Relaxed structures from a DFT study of an O vacancy near the interface of amorphous Al2O3 on amorphous InGaZnO4

They can include metastable forms and reference structures, such as a clean host or a free molecule. Learned potentials proposed many of the starting structures, and made any amorphous part.

A reaction's end (Al52Ga20H2In20O157Zn20), relaxed in r2SCAN:
271
Lattice="11 0 0 0 11 0 0 0 25.6374" pbc="T T T"
H 9.221 7.702 0.037
O 0.147 9.768 0.141
Ga 8.316 3.749 0.278
O 7.433 9.578 0.289
In 2.602 3.924 0.523
Zn 6.763 0.304 0.599
O 5.698 7.184 0.611
Zn 3.555 0.484 0.689
O 9.051 5.324 1.026
O 1.328 7.675 1.026
Ga 5.696 5.309 1.078
In 3.582 7.52 1.082
O 5.83 3.24 1.169
In 9.249 9.069 1.182
O 3.836 5.397 1.344
In 0.029 6.064 1.269
O 3.028 2.162 1.631
O 9.059 2.657 1.592
Zn 10.983 2.775 1.617
O 3.267 9.721 1.58
O 0.356 0.817 1.696
Zn 1.373 9.591 1.76
O 5.518 0.34 2.145
O 0.923 4.349 2.229
Ga 5.787 2.092 2.555
O 9.675 7.441 2.629
O 8.827 10.475 2.684
O 6.43 5.575 2.862
Zn 8.47 5.753 2.889
O 4.381 7.707 3.095
Ga 10.424 0.237 3.167
Ga 2.895 1.981 3.438
In 4.357 9.887 3.412
Zn 8.833 2.804 3.505
O 0.457 9.651 3.515
O 1.141 6.658 3.636
O 7.139 1.937 3.807
O 4.621 2.685 3.891
Zn 5.035 4.702 4
Ga 1.37 4.804 3.989
Ga 10.809 7.895 4.009
O 2.973 0.313 4.149
O 9.271 4.515 4.226
Zn 2.955 7.087 4.282
In 6.121 7.373 4.309
O 1.708 2.935 4.416
O 6.15 9.458 4.383
In 7.608 10.923 4.436
O 10.089 1.476 4.452
O 3.229 5.155 4.576
Zn 1.686 10.117 5.003
O 7.965 6.948 5.119
O 3.049 8.781 5.167
Ga 5.74 2.367 5.505
O 6.204 4.174 5.527
Zn 0.102 2.758 5.639
O 10.768 8.042 5.805
O 8.94 10.123 5.837
O 0.808 4.799 5.861
In 8.275 4.997 5.955
O 6.71 0.944 6.111
O 5.124 6.779 6.108
In 2.774 3.937 6.33
O 4.144 2.239 6.557
In 8.774 8.203 6.725
Zn 0.336 6.417 6.753
O 1.002 10.649 6.755
In 3.975 8.237 6.967
In 9.959 0.394 7.111
Zn 2.774 0.825 7.077
O 9.728 2.515 7.12
O 1.483 2.442 7.177
Zn 5.643 5.33 7.368
O 9.462 6.215 7.41
O 4.237 10.33 7.374
O 1.857 7.512 7.606
O 7.437 4.418 7.796
O 7.031 8.773 7.834
Ga 0.914 9.109 7.809
In 6.393 10.802 7.807
O 3.971 4.449 7.98
O 8.377 0.355 8.527
In 8.035 2.545 8.539
Ga 4.352 2.67 8.517
O 10.191 8.902 8.463
O 6.023 1.877 8.668
In 0.235 3.046 8.768
Zn 8.535 5.513 9.03
O 3.297 1.122 9.091
O 4.229 8.258 9.097
O 10.877 0.984 9.288
O 5.925 6.042 9.279
O 1.964 9.67 9.32
Ga 3.872 10.149 9.272
O 9.453 3.825 9.649
Zn 2.263 7.528 9.589
In 6.323 8.089 9.671
Zn 1.59 0.47 9.964
O 1.647 3.894 10.007
O 5.64 10.397 9.959
Ga 9.994 7.943 10.074
O 8.324 7.079 10.215
O 4.49 3.372 10.374
Ga 4.689 5.237 10.352
O 0.471 6.928 10.387
In 9.325 0.22 10.499
Zn 5.968 1.41 10.584
O 7.901 1.767 10.702
O 3.182 6.339 10.786
Ga 2.827 2.979 11.175
O 9.749 9.357 11.289
O 2.073 1.365 11.574
In 1.195 5.33 11.609
In 9.145 3.072 11.707
O 3.417 9.32 11.78
O 5.408 5.88 12.027
Zn 7.492 6.375 11.981
Ga 4.224 7.468 11.972
O 5.93 8.408 11.982
Zn 5.08 10.296 12.244
O 5.146 1.217 12.282
O 10.972 3.656 12.293
O 10.071 1.004 12.457
O 8.105 4.665 12.464
O 2.795 4.162 12.563
Ga 0.874 1.232 12.934
Ga 9.813 8.929 13.097
O 8.314 7.778 13.252
Ga 2.308 9.12 13.274
Zn 4.329 4.839 13.435
O 0.556 8.284 13.399
O 3.243 7.353 13.496
O 0.552 5.624 13.628
Ga 5.946 2.007 13.689
O 7.812 2.198 13.751
Ga 6.695 8.455 13.804
O 1.519 10.752 13.834
O 5.87 3.813 14.017
O 6.281 10.215 14.046
Al 0.052 4 14.093
Al 7.72 4.092 14.085
O 0.775 2.368 14.338
Al 0.645 6.998 14.634
O 9.527 9.998 14.564
In 9.317 1.112 14.784
O 9.405 3.822 14.855
O 7.438 5.612 15.049
O 3.106 9.252 15.072
O 5.718 7.628 15.23
O 4.117 5.705 15.325
Al 3.632 7.526 15.312
O 5.336 1.458 15.383
O 10.203 7.277 15.596
Al 1.93 10.459 15.585
O 1.968 6.785 15.732
Al 6.195 10.936 15.662
O 3.057 3.395 15.765
Al 5.807 5.734 15.843
O 0.675 4.262 15.975
Al 8.642 6.522 16.031
Al 1.382 2.514 16.057
Al 2.448 5.052 16.055
Al 9.829 9.02 16.054
O 7.838 0.327 16.215
O 2.232 1.003 16.277
O 8.176 8.283 16.324
O 0.474 9.694 16.348
Al 4.592 2.781 16.385
O 10.499 1.892 16.511
Al 9.774 3.592 16.676
O 5.725 4.135 16.775
O 5.529 9.765 16.786
Al 6.518 8.246 16.942
O 8.048 2.836 17.238
O 8.917 5.178 17.181
O 3.946 7.68 17.279
O 6.641 6.422 17.375
Al 7.263 4.36 17.626
O 2.735 10.19 17.698
Al 7.885 1.173 17.771
O 2.502 5.214 17.829
Al 4.187 9.327 17.841
O 4.285 1.96 17.9
O 1.531 2.612 18.019
Al 2.627 1.075 18.12
Al 0.993 9.614 18.064
Al 2.716 6.884 18.316
O 10.31 3.549 18.483
O 1.367 7.972 18.544
O 10.181 9.123 18.529
O 6.475 0.547 18.636
Al 10.867 1.815 18.608
Al 1.155 4.317 18.666
O 6.761 8.531 18.714
O 0.862 0.244 18.794
O 9.303 0.839 18.758
O 0.123 5.772 18.884
Al 9.46 5.077 19.223
Al 7.209 6.814 19.154
O 7.473 4.776 19.331
O 8.947 6.864 19.327
Al 10.697 7.466 19.27
Al 5.109 1.541 19.448
O 4.557 9.366 19.622
Al 9.471 10.32 19.643
Al 6.385 9.99 19.808
O 3.333 0.929 19.865
O 3.439 6.756 19.93
O 5.938 6.413 20.334
O 0.439 1.964 20.404
O 5.987 2.83 20.414
O 1.87 4.252 20.356
O 8.001 10.182 20.525
Al 0.971 0.249 20.684
Al 4.839 7.786 20.726
Al 6.138 4.647 20.779
O 2.062 9.8 20.788
O 5.564 0.383 20.869
O 9.779 4.735 20.948
Al 3.743 10.507 20.915
O 0.099 7.51 21.005
Al 2.931 5.498 21.058
O 10.453 10.397 21.058
Al 1.279 3.003 21.498
O 6.204 8.8 21.453
O 4.364 4.587 21.602
Al 1.675 8.221 21.729
Al 6.592 1.697 21.789
Al 0.034 5.819 21.852
O 3.608 8.27 21.979
O 8.256 2.358 22.223
O 1.812 6.313 22.159
Al 7.616 9.603 22.157
O 7.173 4.864 22.286
Al 8.864 4.223 22.395
O 0.984 0.574 22.488
O 2.686 2.484 22.529
O 0.429 3.998 22.66
O 3.84 10.949 22.716
Al 10.626 10.279 22.841
Al 4.134 3.409 22.906
O 6.998 0.117 22.998
O 9.111 9.078 23.022
O 5.611 2.452 23.09
O 9.703 5.937 23.098
O 0.899 9.015 23.202
Al 2.453 0.859 23.316
O 5.003 6.416 23.543
Al 4.167 7.905 23.594
Al 6.573 5.783 23.689
Al 5.33 10.837 23.677
Al 8.662 1.701 23.839
Al 9.289 7.471 23.849
O 9.972 0.523 24.142
O 7.527 7.233 24.112
O 9.307 3.516 24.195
O 5.354 9.139 24.205
Al 0.1 3.86 24.354
H 10.877 7.331 24.574
O 4.068 3.531 24.676
O 2.885 8.03 24.753
Al 1.133 8.392 24.889
O 2.11 0.427 24.96
Al 5.698 2.679 24.991
O 5.112 0.86 25.12
O 6.714 4.641 25.095
O 7.463 1.967 25.152
Al 6.548 8.268 25.195
O 0.549 2.475 25.334
O 0.994 5.051 25.274
Al 0.387 0.644 25.464

A reaction's end (Al52Ga20H2In20O157Zn20), relaxed in HSE06:
271
Lattice="11 0 0 0 11 0 0 0 25.6374" pbc="T T T"
Ga 8.328 3.743 0.237
O 7.331 9.509 0.365
In 2.551 3.919 0.464
O 5.658 7.12 0.514
Zn 6.798 0.281 0.707
Zn 3.593 0.515 0.75
O 1.319 7.68 0.821
O 9.042 5.332 0.943
Ga 5.639 5.275 1.06
In 3.586 7.529 1.065
O 5.766 3.244 1.153
O 3.777 5.405 1.279
In 9.175 9.037 1.264
In 0.012 6.106 1.351
O 0.271 0.839 1.641
O 9.017 2.734 1.647
Zn 10.932 2.815 1.623
O 3.167 9.72 1.589
O 3.006 2.225 1.675
Zn 1.22 9.596 1.682
O 5.427 0.356 2.188
O 0.903 4.384 2.231
Ga 5.644 2.128 2.553
O 8.597 10.663 2.628
O 6.386 5.566 2.835
O 9.622 7.191 2.78
Zn 8.43 5.611 2.857
Ga 10.279 0.233 3.067
O 4.359 7.707 3.059
In 4.193 9.89 3.432
Ga 2.797 2.026 3.469
O 0.327 9.66 3.473
Zn 8.74 2.753 3.553
O 1.164 6.729 3.559
O 7.006 1.995 3.8
O 4.529 2.72 3.919
Zn 5.019 4.715 4.001
Ga 1.401 4.877 3.966
Ga 10.759 7.878 4.021
O 2.85 0.354 4.158
O 9.223 4.437 4.308
Zn 2.954 7.113 4.274
In 6.057 7.393 4.325
In 7.373 10.916 4.322
O 1.635 3.017 4.433
O 5.957 9.459 4.421
O 10.087 1.42 4.478
O 3.226 5.187 4.579
Zn 1.546 10.143 4.986
O 2.946 8.827 5.121
O 7.832 6.953 5.218
Ga 5.683 2.417 5.5
O 6.157 4.218 5.546
Zn 0.051 3.025 5.644
O 8.762 10.053 5.634
O 10.694 8.104 5.805
O 0.848 4.955 5.851
In 8.228 5.029 5.986
O 6.635 0.962 6.053
O 5.011 6.859 6.112
In 2.766 4.016 6.365
In 9.811 0.554 6.529
O 4.122 2.304 6.592
In 8.71 8.234 6.709
O 0.853 10.742 6.731
Zn 0.31 6.529 6.798
In 3.859 8.326 6.938
O 9.717 2.609 7.04
Zn 2.699 0.938 7.098
O 1.454 2.555 7.189
O 4.17 10.408 7.314
Zn 5.605 5.416 7.373
O 9.439 6.283 7.435
O 1.761 7.695 7.64
In 6.371 10.837 7.74
O 7.41 4.446 7.809
O 7.07 8.848 7.899
Ga 0.825 9.297 7.905
O 3.972 4.493 7.992
O 8.452 0.435 8.191
In 8.066 2.559 8.489
Ga 4.396 2.719 8.544
O 10.129 9.03 8.623
O 6.068 1.899 8.683
In 0.239 3.028 8.823
Zn 8.545 5.496 9.04
O 4.189 8.352 9.046
O 3.302 1.185 9.114
Ga 3.87 10.248 9.2
O 5.893 6.125 9.275
O 1.958 9.781 9.355
O 10.949 1.106 9.573
O 9.418 3.768 9.634
Zn 2.27 7.634 9.602
In 6.269 8.144 9.681
O 5.656 10.418 9.852
O 1.683 3.903 10.005
In 9.351 10.937 10.019
Ga 9.986 7.894 10.136
Zn 1.648 0.519 10.157
O 8.331 7.044 10.242
O 4.522 3.434 10.366
Ga 4.696 5.291 10.368
O 0.5 6.944 10.408
Zn 6.105 1.292 10.583
O 8.061 1.486 10.63
O 3.216 6.431 10.779
Ga 2.873 3.014 11.175
O 9.762 9.366 11.3
In 1.248 5.353 11.587
O 2.182 1.419 11.733
In 9.186 2.844 11.703
O 3.385 9.359 11.877
O 5.446 5.931 12.028
Zn 7.542 6.256 11.972
Ga 4.226 7.515 12.002
O 5.896 8.48 11.955
O 10.937 3.734 12.167
O 5.242 1.235 12.276
O 8.123 4.505 12.402
Zn 5.012 10.338 12.384
O 2.862 4.256 12.499
O 10.162 1.145 12.811
Ga 0.984 1.292 13.109
Ga 9.809 8.898 13.089
O 8.305 7.736 13.203
Zn 4.365 4.886 13.436
O 0.562 8.257 13.434
Ga 2.291 9.12 13.357
O 3.269 7.345 13.532
Ga 5.951 2.042 13.723
O 0.657 5.58 13.672
O 7.803 2.19 13.827
Ga 6.702 8.434 13.759
Al 0.022 3.988 13.912
O 5.89 3.845 14.036
O 1.528 10.756 13.954
Al 7.778 4.054 14.069
O 6.273 10.185 14.065
O 1.047 2.631 14.34
O 9.5 9.915 14.562
Al 0.684 6.959 14.665
In 9.318 1.04 14.786
O 9.498 3.878 14.835
O 7.486 5.569 15.036
O 3.101 9.218 15.128
O 5.759 7.598 15.206
Al 3.668 7.497 15.333
O 5.344 1.439 15.401
O 4.153 5.685 15.354
O 10.223 7.215 15.595
Al 1.943 10.425 15.696
Al 6.218 10.92 15.669
Al 5.853 5.656 15.822
O 2.001 6.751 15.774
O 3.092 3.387 15.864
Al 8.664 6.463 16.05
Al 9.838 8.955 16.015
Al 1.403 2.521 16.11
Al 2.511 5.039 16.122
O 7.862 0.269 16.225
O 2.24 0.997 16.326
O 8.212 8.222 16.35
O 10.54 1.871 16.376
Al 4.609 2.736 16.442
O 0.725 4.252 16.39
O 0.447 9.659 16.401
Al 9.854 3.554 16.664
O 5.764 4.076 16.79
O 5.55 9.741 16.776
Al 6.526 8.202 16.906
O 8.098 2.774 17.201
O 8.935 5.115 17.192
O 6.67 6.378 17.347
O 3.992 7.672 17.272
Al 7.31 4.277 17.613
O 2.717 10.147 17.688
Al 7.939 1.129 17.768
Al 4.201 9.322 17.814
O 4.289 1.9 17.945
O 2.617 5.212 17.886
O 1.538 2.527 18.124
Al 0.975 9.567 18.116
Al 2.632 1.029 18.17
Al 2.762 6.888 18.304
O 10.293 3.465 18.518
Al 1.127 4.319 18.461
O 1.384 7.923 18.546
O 6.506 0.526 18.621
O 10.213 9.079 18.624
O 6.776 8.487 18.682
O 9.361 0.813 18.762
Al 10.917 1.793 18.758
O 0.094 5.734 18.807
O 0.872 0.186 18.882
Al 7.228 6.774 19.105
Al 9.468 5.016 19.206
Al 10.697 7.405 19.246
O 7.49 4.702 19.317
O 8.949 6.801 19.343
Al 5.121 1.47 19.47
O 4.593 9.347 19.584
Al 6.422 9.966 19.741
Al 9.539 10.317 19.687
O 3.357 0.818 19.904
O 3.495 6.776 19.913
O 1.82 4.299 20.288
O 5.978 6.373 20.296
O 5.987 2.792 20.409
O 0.469 1.886 20.536
O 8.023 10.207 20.478
Al 6.165 4.614 20.74
Al 4.904 7.763 20.665
Al 1.018 0.172 20.767
O 2.057 9.698 20.8
O 5.618 0.335 20.872
O 9.813 4.657 20.936
Al 2.979 5.468 20.962
O 0.122 7.401 20.964
Al 3.764 10.372 20.957
O 10.468 10.385 21.143
Al 1.337 3.052 21.442
O 6.267 8.772 21.391
O 4.391 4.559 21.543
Al 1.683 8.115 21.68
Al 6.589 1.684 21.767
Al 0.141 5.717 21.771
O 3.695 8.338 21.914
O 1.913 6.291 22.103
Al 7.579 9.697 22.093
O 8.257 2.327 22.175
Al 8.856 4.102 22.319
O 7.219 4.852 22.255
O 2.733 2.475 22.421
O 1.119 0.358 22.594
O 0.535 4.022 22.653
O 3.915 10.935 22.738
Al 4.157 3.411 22.869
O 9.04 9.109 22.947
Al 10.674 10.237 22.926
O 7.052 0.178 23.001
O 9.86 5.957 23.04
O 5.62 2.438 23.083
O 0.767 8.704 23.194
Al 2.569 0.918 23.296
O 5.088 6.434 23.411
Al 9.145 7.448 23.402
Al 4.311 7.944 23.494
Al 6.596 5.721 23.681
Al 5.398 10.869 23.709
Al 8.639 1.662 23.804
O 9.995 0.557 24.097
O 9.302 3.542 24.101
O 5.519 9.136 24.083
O 7.608 7.146 24.156
Al 0.066 3.968 24.325
O 4.056 3.541 24.631
H 10.432 7.185 24.683
O 3.093 8.144 24.699
Al 1.417 8.565 24.843
O 2.287 0.831 24.974
Al 5.708 2.688 24.985
O 6.68 4.587 25.066
H 10.054 7.707 25.146
O 5.191 0.855 25.159
O 7.502 1.997 25.154
Al 6.569 8.219 25.177
O 0.501 2.601 25.341
O 0.938 5.151 25.269
Al 0.51 0.771 25.393
O 0.593 9.973 25.456

A reaction's end (Al52Ga20H2In20O157Zn20), relaxed in HSE06:
271
Lattice="11 0 0 0 11 0 0 0 25.6374" pbc="T T T"
H 9.221 7.657 0.008
O 0.133 9.752 0.127
O 7.433 9.552 0.245
Ga 8.336 3.756 0.277
In 2.619 3.928 0.507
Zn 6.788 0.274 0.631
O 5.693 7.194 0.601
Zn 3.485 0.503 0.655
O 9.063 5.322 1.048
In 3.582 7.52 1.048
O 1.328 7.666 1.011
Ga 5.694 5.32 1.057
In 9.244 9.048 1.117
O 5.796 3.222 1.161
O 3.838 5.402 1.297
In 0.031 6.057 1.257
O 3.007 2.166 1.638
O 9.09 2.68 1.598
Zn 0.015 2.781 1.583
O 3.258 9.757 1.571
O 0.334 0.81 1.674
Zn 1.359 9.589 1.746
O 0.936 4.364 2.226
O 5.704 0.295 2.305
Ga 5.801 2.106 2.561
O 9.645 7.468 2.598
O 8.781 10.511 2.554
O 6.402 5.572 2.843
Zn 8.459 5.778 2.91
Ga 10.366 0.223 3.114
O 4.311 7.692 3.058
Ga 2.864 1.996 3.449
In 4.257 9.865 3.428
Zn 8.861 2.832 3.507
O 0.415 9.664 3.49
O 1.084 6.669 3.628
O 7.171 2.008 3.787
O 4.606 2.666 3.882
Zn 5.021 4.676 3.978
Ga 1.38 4.83 3.984
Ga 10.76 7.921 3.982
O 2.909 0.321 4.131
Zn 2.898 7.09 4.247
In 7.379 10.894 4.178
O 9.284 4.529 4.258
In 6.027 7.334 4.303
O 1.687 2.972 4.423
O 6.012 9.39 4.396
O 10.134 1.428 4.479
O 3.229 5.165 4.564
Zn 1.616 10.145 5.025
O 7.881 6.907 5.072
O 2.967 8.79 5.125
Ga 5.694 2.394 5.516
O 6.181 4.187 5.521
O 8.758 10.058 5.542
Zn 0.135 2.938 5.689
O 10.657 8.084 5.768
O 0.864 4.902 5.88
O 6.587 0.882 5.959
In 8.247 5 5.96
O 5.052 6.825 6.124
In 2.795 4.012 6.374
In 9.784 0.528 6.515
O 4.134 2.299 6.589
In 8.678 8.218 6.615
O 0.839 10.722 6.724
Zn 0.294 6.515 6.761
In 3.868 8.283 6.936
O 9.729 2.588 7.035
Zn 2.733 0.922 7.121
O 1.49 2.531 7.211
O 4.159 10.378 7.299
Zn 5.635 5.394 7.394
O 9.41 6.284 7.39
O 1.743 7.678 7.627
In 6.375 10.812 7.686
O 7.431 4.428 7.79
O 7.064 8.81 7.827
Ga 0.825 9.292 7.92
O 3.993 4.48 7.998
O 8.443 0.416 8.173
In 8.088 2.553 8.515
Ga 4.411 2.708 8.566
O 10.134 9.039 8.64
O 6.083 1.886 8.66
In 0.246 3.015 8.833
Zn 8.556 5.502 9.027
O 4.204 8.318 9.032
O 3.338 1.156 9.114
Ga 3.89 10.211 9.193
O 5.917 6.102 9.287
O 1.978 9.76 9.351
O 10.972 1.08 9.544
O 9.441 3.783 9.642
Zn 2.258 7.591 9.593
In 6.296 8.131 9.654
O 5.7 10.38 9.795
O 1.664 3.902 10.03
In 9.366 10.934 10.016
Zn 1.675 0.504 10.144
O 8.328 7.053 10.232
Ga 9.987 7.903 10.152
O 4.51 3.433 10.379
Ga 4.703 5.289 10.385
O 0.486 6.923 10.403
Zn 6.136 1.238 10.56
O 8.086 1.508 10.602
O 3.222 6.424 10.777
Ga 2.863 3.026 11.203
O 9.748 9.37 11.314
In 1.185 5.325 11.618
O 2.175 1.418 11.717
In 9.189 2.845 11.756
O 3.386 9.359 11.858
O 5.444 5.931 12.041
Zn 7.546 6.277 11.983
Ga 4.226 7.516 11.993
O 5.897 8.48 11.959
O 5.251 1.214 12.241
O 10.941 3.692 12.277
O 8.112 4.522 12.404
Zn 4.994 10.328 12.416
O 2.839 4.263 12.529
O 10.129 1.076 12.79
Ga 0.95 1.264 13.069
Ga 9.798 8.943 13.12
O 8.302 7.762 13.22
Ga 2.292 9.113 13.347
O 0.547 8.283 13.434
Zn 4.352 4.899 13.453
O 3.269 7.357 13.527
O 0.587 5.622 13.649
Ga 5.941 2.035 13.693
O 7.792 2.183 13.773
Ga 6.689 8.437 13.772
O 1.547 10.751 13.929
O 5.875 3.835 14.029
Al 0.067 4.002 14.069
Al 7.753 4.06 14.066
O 6.248 10.186 14.075
O 1.01 2.53 14.344
O 9.497 9.94 14.613
Al 0.654 6.986 14.661
In 9.309 1.071 14.794
O 9.442 3.811 14.847
O 7.474 5.584 15.041
O 3.125 9.235 15.119
O 5.752 7.61 15.229
Al 3.653 7.511 15.339
O 5.322 1.452 15.374
O 4.138 5.705 15.361
O 10.208 7.24 15.617
Al 1.963 10.441 15.671
Al 6.186 10.932 15.674
O 3.086 3.416 15.842
Al 5.84 5.696 15.834
O 1.983 6.78 15.755
Al 1.42 2.537 16.088
O 0.675 4.278 16.082
Al 2.457 5.057 16.1
Al 8.643 6.498 16.059
Al 9.845 8.975 16.073
O 7.823 0.326 16.218
O 2.253 1.01 16.314
Al 4.611 2.77 16.411
O 8.199 8.252 16.372
O 0.482 9.662 16.382
O 10.537 1.884 16.471
Al 9.831 3.588 16.664
O 5.761 4.107 16.78
O 5.542 9.753 16.799
Al 6.524 8.223 16.939
O 8.084 2.812 17.246
O 8.934 5.151 17.196
O 3.964 7.669 17.302
O 6.665 6.397 17.366
Al 7.296 4.326 17.625
O 2.736 10.169 17.692
Al 7.9 1.158 17.774
Al 4.198 9.317 17.846
O 4.31 1.937 17.92
O 2.518 5.22 17.869
Al 2.642 1.069 18.14
O 1.547 2.598 18.054
Al 0.994 9.589 18.094
Al 2.733 6.883 18.34
O 10.325 3.528 18.493
Al 10.886 1.801 18.613
O 1.379 7.957 18.585
O 10.193 9.097 18.558
O 6.498 0.533 18.656
O 9.327 0.814 18.743
Al 1.153 4.312 18.656
O 6.743 8.497 18.721
O 0.875 0.226 18.809
O 0.121 5.758 18.904
Al 7.21 6.784 19.148
Al 9.464 5.055 19.223
O 7.471 4.749 19.332
O 8.945 6.838 19.334
Al 10.694 7.444 19.289
Al 5.124 1.512 19.463
O 4.56 9.357 19.626
Al 9.479 10.307 19.645
Al 6.392 9.967 19.809
O 3.352 0.902 19.874
O 3.462 6.743 19.948
O 5.951 6.391 20.344
O 0.446 1.945 20.413
O 5.985 2.808 20.439
O 1.87 4.248 20.36
O 8.008 10.165 20.523
Al 0.968 0.233 20.69
Al 4.855 7.772 20.721
Al 6.145 4.626 20.782
O 2.062 9.791 20.802
O 5.575 0.359 20.883
Al 3.749 10.48 20.927
O 9.773 4.715 20.953
O 0.092 7.491 21.021
Al 2.939 5.483 21.062
O 10.451 10.384 21.061
O 6.213 8.787 21.449
Al 1.281 2.999 21.488
O 4.366 4.566 21.619
Al 1.672 8.206 21.725
Al 6.595 1.675 21.796
Al 0.039 5.797 21.844
O 3.617 8.274 21.969
O 8.248 2.349 22.235
O 1.819 6.307 22.153
Al 7.616 9.596 22.153
O 7.164 4.839 22.3
Al 8.86 4.213 22.398
O 0.967 0.558 22.492
O 2.678 2.465 22.525
O 0.437 3.993 22.654
O 3.843 10.948 22.728
Al 10.621 10.262 22.838
Al 4.138 3.369 22.901
O 7.008 0.107 23.009
O 9.108 9.065 23.017
O 5.597 2.388 23.112
O 9.706 5.915 23.096
O 0.895 9.002 23.197
Al 2.438 0.842 23.299
O 5.005 6.425 23.557
Al 4.167 7.913 23.582
Al 6.566 5.771 23.69
Al 5.336 10.85 23.687
Al 8.647 1.688 23.843
Al 9.287 7.455 23.825
O 9.955 0.508 24.138
O 7.527 7.217 24.09
O 9.306 3.508 24.196
O 5.351 9.142 24.188
Al 0.1 3.848 24.341
H 10.89 7.303 24.554
O 4.069 3.497 24.669
O 2.886 8.038 24.745
O 2.08 0.413 24.938
Al 1.129 8.38 24.876
Al 5.693 2.645 25.008
O 6.722 4.648 25.116
O 5.12 0.825 25.178
O 7.465 1.964 25.168
Al 6.539 8.252 25.159
O 0.541 2.458 25.309
O 0.994 5.02 25.28
Al 0.359 0.634 25.442
